Relaxed structures: Ti3Pt4Si4

One point defect at a time was put into Ti3Pt4Si4: Ti vacancy (14-fold site); Pt-on-Ti antisite (13-fold site). The perfect cell has 33 atoms. Its lattice was held, and the atoms relaxed.

A neutral Ti vacancy (14-fold site) in Ti3Pt4Si4 (C2/m), 33-atom cell, relaxed in r2SCAN:
{"group": "C2/m", "cell": {"a": 7.808, "b": 12.642, "c": 10.315, "beta": 101.12}, "sites": [["Pt", "8j", 0.0298, 0.1727, 0.2379], ["Pt", "8j", 0.1387, 0.3284, 0.4322], ["Pt", "8j", 0.1929, 0.3265, 0.9029], ["Si", "4g", 0, 0.2065, 0], ["Si", "4i", 0.0492, 0, 0.7308], ["Si", "4i", 0.1245, 0.5, 0.9428], ["Si", "4i", 0.2153, 0.5, 0.3941], ["Si", "8j", 0.1669, 0.2859, 0.6675], ["Ti", "4h", 0, 0.1147, 0.5], ["Ti", "4i", 0.1582, 0.5, 0.6589], ["Ti", "8j", 0.1645, 0.3844, 0.1658]]}

A neutral Ti vacancy (14-fold site) in Ti3Pt4Si4 (C2/m), 33-atom cell, relaxed in PBEsol:
{"group": "C2/m", "cell": {"a": 7.769, "b": 12.619, "c": 10.261, "beta": 101.16}, "sites": [["Pt", "8j", 0.0306, 0.1726, 0.2381], ["Pt", "8j", 0.1384, 0.3281, 0.4325], ["Pt", "8j", 0.1925, 0.3259, 0.9026], ["Si", "4g", 0, 0.2055, 0], ["Si", "4i", 0.0499, 0, 0.732], ["Si", "4i", 0.1259, 0.5, 0.9436], ["Si", "4i", 0.2145, 0.5, 0.394], ["Si", "8j", 0.1665, 0.2848, 0.6675], ["Ti", "4h", 0, 0.1137, 0.5], ["Ti", "4i", 0.158, 0.5, 0.6576], ["Ti", "8j", 0.1629, 0.3844, 0.166]]}

A neutral Pt-on-Ti antisite (13-fold site) in Ti3Pt4Si4 (C2/m), 33-atom cell, relaxed in r2SCAN:
33
Lattice="1.9457 3.3848 -6.3208 -1.9457 -3.3848 -6.3208 -7.7828 6.7695 0" pbc="T T T"
Ti -3.929 3.353 -11.232
Pt -1.936 1.415 -10.484
Pt -5.863 5.375 -10.539
Si -7.753 6.793 -9.892
Si -5.851 3.367 -9.053
Si -1.946 3.385 -9.035
Pt -3.897 1.966 -8.52
Pt 0.006 2.012 -8.511
Pt -7.787 4.794 -8.502
Pt -3.898 4.758 -8.511
Ti -1.964 0.024 -7.784
Pt -5.837 6.77 -7.333
Ti -1.946 3.385 -6.359
Ti -1.948 -3.195 -6.31
Si -3.893 -1.21 -6.335
Si -3.89 1.21 -6.335
Si -0.01 1.25 -6.344
Ti -5.835 3.195 -6.31
Si -3.881 5.519 -6.344
Si -7.814 5.58 -6.347
Si -3.86 7.959 -6.347
Ti -1.909 0.032 -4.912
Ti -5.837 6.77 -4.708
Pt -3.901 1.97 -4.163
Pt 0.029 2.016 -4.177
Pt -7.757 4.78 -4.218
Pt -3.92 4.754 -4.177
Si -1.946 3.385 -3.656
Si -5.867 3.361 -3.571
Si -7.769 6.787 -2.732
Pt -1.94 1.419 -2.199
Pt -5.833 5.361 -2.182
Ti -3.874 3.361 -1.463

A neutral Pt-on-Ti antisite (13-fold site) in Ti3Pt4Si4 (C2/m), 33-atom cell, relaxed in PBEsol:
33
Lattice="1.9349 3.3683 -6.3097 -1.9349 -3.3683 -6.3097 -7.7395 6.7365 0" pbc="T T T"
Ti -3.91 3.335 -11.221
Pt -1.922 1.408 -10.459
Pt -5.828 5.354 -10.518
Si -7.707 6.762 -9.85
Si -5.82 3.35 -9.061
Si -1.935 3.368 -9.026
Pt -3.877 1.961 -8.504
Pt 0.011 2.01 -8.491
Pt -3.88 4.727 -8.491
Pt -7.741 4.763 -8.488
Ti -1.952 0.024 -7.76
Pt -5.805 6.736 -7.389
Ti -1.933 -3.151 -6.291
Si -3.878 -1.207 -6.321
Si -3.862 1.207 -6.321
Si 0.005 1.249 -6.329
Ti -5.806 3.151 -6.291
Ti -1.935 3.368 -6.342
Si -3.875 5.487 -6.329
Si -7.749 5.559 -6.335
Si -3.861 7.914 -6.335
Ti -1.894 0.033 -4.911
Ti -5.805 6.736 -4.721
Pt 0.031 2.016 -4.164
Pt -3.901 4.72 -4.164
Pt -7.716 4.75 -4.208
Pt -3.883 1.961 -4.149
Si -1.935 3.368 -3.639
Si -5.838 3.343 -3.54
Si -7.724 6.755 -2.751
Pt -1.927 1.408 -2.194
Pt -5.803 5.342 -2.178
Ti -3.853 3.344 -1.45
